Trigonal Cr6Al2O from first principles

This crystal was modelled from Ti6Al2O (P-3m1; itself a constructed crystal) by replacing Ti by Cr.

Method
VASP relaxed the cell in r2SCAN, with PBE PAW potentials (O, Al, Cr), a 520 eV cutoff, Gaussian smearing of 0.1 eV. That geometry also served for PBEsol+SOC (VASP). A copy was also relaxed with PBEsol (Quantum ESPRESSO) and the machine-learned potential MACE-MPA-0.

Computing times, on virtual CPUs of a shared Intel Xeon server
Method | k-points | One run
r2SCAN (VASP) | 7×7×7 | not given
r2SCAN (GPAW) | 7×7×7 | 2.7 min on 8 CPUs
PBEsol (Quantum ESPRESSO) | 7×7×7 | not given
PBEsol+SOC (VASP) | 7×7×7 | not given
LAK (VASP) | 7×7×7 | not given
HSE12s (VASP) | 4×4×4 | not given
HSE06 (VASP) | 4×4×4 | not given
MACE-MPA-0 | n/a | under 1 s on 1 CPU
PBEsol+DMFT (w2dynamics) | 10×8×8 | not given
One run is the wall time to compute the 9-atom cell from scratch, at fixed geometry with those k-points, plus any analysis of its bands, orbitals and charges, which differs between methods. DMFT's k-points and times are for primitive cells, which can have fewer atoms, and one run covers its bands and all the iterations of its loop.

The properties listed below are for a state with no moment on Cr. The density of states is a broadened average over interpolated bands, and can be 20% or more from the value at the Fermi level itself.

Structure
The crystal is trigonal (P-3m1). Its primitive cell in extended XYZ format, in Å:
9
Lattice="5.2009 0 0 -2.6005 4.5041 0 0 0 4.4042" pbc="T T T"
O 0 0 0
Al 2.6 1.501 3.309
Al 0 3.003 1.095
Cr 1.403 0.81 1.14
Cr 1.198 3.694 3.264
Cr 3.798 0.81 1.14
Cr -1.198 3.694 3.264
Cr 2.6 2.884 1.14
Cr 0 1.62 3.264

Properties
Property | Method and value
Formation energy (eV/atom) | r2SCAN gives −0.038, PBEsol gives −0.218
Volume per atom (Å³) | r2SCAN gives 11.46, PBEsol gives 11.30, MACE-MPA-0 gives 16.56
Bulk modulus (GPa) | MACE-MPA-0 gives 77
Density of states at E_F (states/eV per atom) | r2SCAN gives 0.77, PBEsol gives 0.94, PBEsol+SOC gives 0.91

It has no band gap in r2SCAN, and the states at the Fermi level are mainly Cr d. Dynamical mean-field theory (PBEsol+DMFT in w2dynamics; U = 5.7 eV and J = 0.7 eV on Cr d; a static U of 8 eV on O p) describes the paramagnet at 600 K. Such results depend on U and J, and some true Mott insulators stay metals. The paramagnet is a Fermi liquid. It has a mass enhancement of 1.6 and no large unscreened d moment.

Stability
At 0 K, MACE-MPA-0 finds it unstable, with imaginary vibration in a supercell of 72 atoms (down to 95i cm⁻¹).